Relaxed surfaces of RbNa3Ag8 (P3m1)

Miller indices refer to the conventional cell with roughly a = 5.7 Å, c = 9.4 Å. A slab's termination, or an adsorbate's site, needn't be the most stable one. Unless it was free, the lattice is the bulk crystal's, which may come from another functional.

A (0001) slab (8 Ag, 3 Na and 1 Rb atoms), relaxed in RPBE with the first 3 atoms held:
12
Lattice="5.8572 0 0 -2.9286 5.0725 0 0 0 25.1233" pbc="T T F"
Na 0 3.382 11.781
Ag 0 0 12.269
Na 2.929 1.691 12.848
Rb 0 3.382 7.593
Ag 1.479 0.854 9.953
Ag 4.378 0.854 9.953
Ag 2.929 3.365 9.953
Ag 0 1.712 14.622
Ag -1.446 4.216 14.622
Ag 1.446 4.216 14.622
Na 2.929 1.691 16.4
Ag 0 0 16.928

A (0001) slab with OH added as an adsorbate (8 Ag, 1 H, 3 Na, 1 O and 1 Rb atoms), relaxed in RPBE with the first 7 atoms held:
14
Lattice="5.8572 0 0 -2.9286 5.0725 0 0 0 25.1233" pbc="T T F"
Rb 0 3.382 6.343
Ag 1.479 0.854 8.703
Ag 4.378 0.854 8.703
Ag 2.929 3.365 8.703
Na 0 3.382 10.531
Ag 0 0 11.019
Na 2.929 1.691 11.598
Ag -0.006 1.745 13.299
Ag -1.421 4.195 13.299
Ag 1.479 4.236 13.505
Ag 0.192 0.111 15.608
Na 3.114 1.798 15.707
O 1.598 0.922 17.027
H 1.344 0.776 17.949

A (0001) slab (8 Ag, 3 Na and 1 Rb atoms), relaxed in RPBE with the first 8 atoms held:
12
Lattice="5.8572 0 0 -2.9286 5.0725 0 0 0 25.1233" pbc="T T F"
Ag 0 0 6.945
Na 2.929 1.691 7.474
Ag 0 1.712 9.252
Ag -1.446 4.216 9.252
Ag 1.446 4.216 9.252
Na 2.929 1.691 11.025
Ag 0 0 11.604
Na 0 3.382 12.092
Ag 1.479 0.852 13.916
Ag 4.378 0.854 13.915
Ag 2.93 3.365 13.916
Rb 0.019 3.371 16.228
